Relaxed surfaces of Mn2As2LaNdTe2 (Pmm2)

Miller indices refer to the conventional cell with roughly a = 4.5 Å, b = 4.2 Å, c = 11.5 Å. A slab's termination, or an adsorbate's site, needn't be the most stable one. Unless it was free, the lattice is the bulk crystal's, which may come from another functional.

A (001) slab (2 As, 1 La, 2 Mn, 1 Nd and 2 Te atoms), relaxed in r2SCAN+rVV10 with the first 4 atoms held:
8
Lattice="4.1783 0 0 0 4.4762 0 0 0 24.7591" pbc="T T F"
As 0 0 11.071
Mn 0 2.238 12.319
Mn 2.089 0 12.551
As 2.089 2.238 13.799
Te 0 2.238 7.726
La 2.089 0 8.818
Nd 0 2.238 15.994
Te 2.089 0 17.05

A (110) slab (16 As, 8 La, 16 Mn, 8 Nd and 16 Te atoms, net moment 0.7 μB), relaxed in r2SCAN+rVV10 with the first 28 atoms held:
64
Lattice="6.1233 0 0 0 23.0507 0 0 0 27.8575" pbc="T T F"
Mn 4.698 0.119 12.402
Nd 1.636 3.579 12.402
Te 4.698 4.507 12.402
Te 1.636 6.913 12.402
La 4.698 7.9 12.402
Mn 1.636 11.412 12.402
Mn 4.698 11.645 12.402
Nd 1.636 15.105 12.402
Te 4.698 16.032 12.402
Te 1.636 18.438 12.402
La 4.698 19.426 12.402
Mn 1.636 22.938 12.402
As 0.211 1.367 13.929
As 3.272 10.164 13.929
As 0.211 12.892 13.929
As 3.272 21.69 13.929
Mn 1.847 0.119 15.456
Nd 4.908 3.579 15.456
Te 1.847 4.507 15.456
Te 4.908 6.913 15.456
La 1.847 7.9 15.456
Mn 4.908 11.412 15.456
Mn 1.847 11.645 15.456
Nd 4.908 15.105 15.456
Te 1.847 16.032 15.456
Te 4.908 18.438 15.456
La 1.847 19.426 15.456
Mn 4.908 22.938 15.456
As 5.834 12.944 8.367
As 2.882 10.114 8.476
Te 1.402 4.114 9.082
Te 4.386 18.679 9.081
Te 4.503 6.812 9.197
Te 1.381 16.028 9.222
La 1.43 7.751 9.332
Nd 4.424 15.234 9.431
La 1.329 19.21 9.423
Mn 4.711 0.185 9.462
Nd 4.476 3.632 9.487
Mn 1.411 11.685 9.54
Mn 4.495 11.428 9.594
Mn 0.911 1.239 9.803
As 0.056 21.721 10.822
As 0.023 10.102 10.925
As 3.055 12.956 10.947
As 3.122 1.388 10.962
As 3.489 1.431 16.91
As 3.422 12.913 16.895
As 0.398 21.627 16.933
As 0.365 10.196 17.035
Mn 5.633 12.764 18.054
Mn 5.133 0.16 18.318
Mn 2.05 22.953 18.263
Nd 2.12 3.709 18.426
La 5.215 7.685 18.434
Mn 1.833 11.711 18.396
Nd 2.068 15.157 18.371
La 5.114 19.277 18.525
Te 5.164 4.502 18.636
Te 2.041 18.337 18.661
Te 2.158 7.154 18.776
Te 5.142 15.639 18.776
As 3.662 21.639 19.381
As 0.711 1.419 19.49

A (101) slab (6 As, 3 La, 6 Mn, 3 Nd and 6 Te atoms), relaxed in r2SCAN+rVV10 with the first 8 atoms held:
24
Lattice="4.1783 0 0 0 12.364 0 0 0 26.9425" pbc="T T F"
Te 2.089 8.163 11.993
Mn 0 0.916 12.406
As 2.089 11.9 12.942
La 2.089 5 13.221
Nd 0 9.838 13.743
As 0 2.889 14.041
Mn 2.089 1.509 14.577
Te 0 6.73 14.95
Te 2.089 6.36 7.687
Mn 0 11.545 8.625
As 2.089 10.295 8.878
La 2.089 3.589 9.091
Nd 0 8.041 9.432
As 0 1.41 9.812
Mn 2.089 12.352 10.402
Te 0 5.109 10.831
Te 2.089 9.764 16.069
Mn 0 2.477 16.582
As 2.089 1.06 17.182
La 2.089 6.86 17.583
Nd 0 11.273 17.736
As 0 4.544 18.1
Mn 2.089 3.289 18.36
Te 0 8.665 19.296

A (103) slab (8 As, 4 La, 8 Mn, 4 Nd and 8 Te atoms, net moment 0.1 μB), relaxed in r2SCAN+rVV10 with the first 12 atoms held:
32
Lattice="4.1783 0 0 0 17.6963 0 0 0 27.1876" pbc="T T F"
As 2.089 0.808 11.858
Mn 2.089 3.319 12.369
La 2.089 9.154 12.443
Te 2.089 14.761 12.783
Te 0 11.496 13.152
Nd 0 17.064 13.537
Mn 0 5.169 13.651
As 0 7.68 14.161
As 2.089 4.205 14.773
Mn 2.089 6.716 15.284
La 2.089 12.551 15.358
Te 2.089 0.461 15.699
As 0 1.27 8.372
Mn 0 16.465 8.421
As 2.089 15.374 9.033
Mn 2.089 0.29 9.374
La 2.089 5.608 9.738
Te 2.089 11.32 9.885
Te 0 7.905 10.124
Nd 0 13.538 10.529
Mn 0 1.733 10.797
As 0 4.229 11.265
Te 0 14.805 16.355
Mn 0 8.6 16.516
Nd 0 2.68 16.554
As 0 11.063 17.1
As 2.089 7.646 17.692
Mn 2.089 10.098 17.896
La 2.089 16.375 18.198
Te 2.089 3.771 18.751
Nd 0 5.994 18.818
Te 0 0.6 19.308
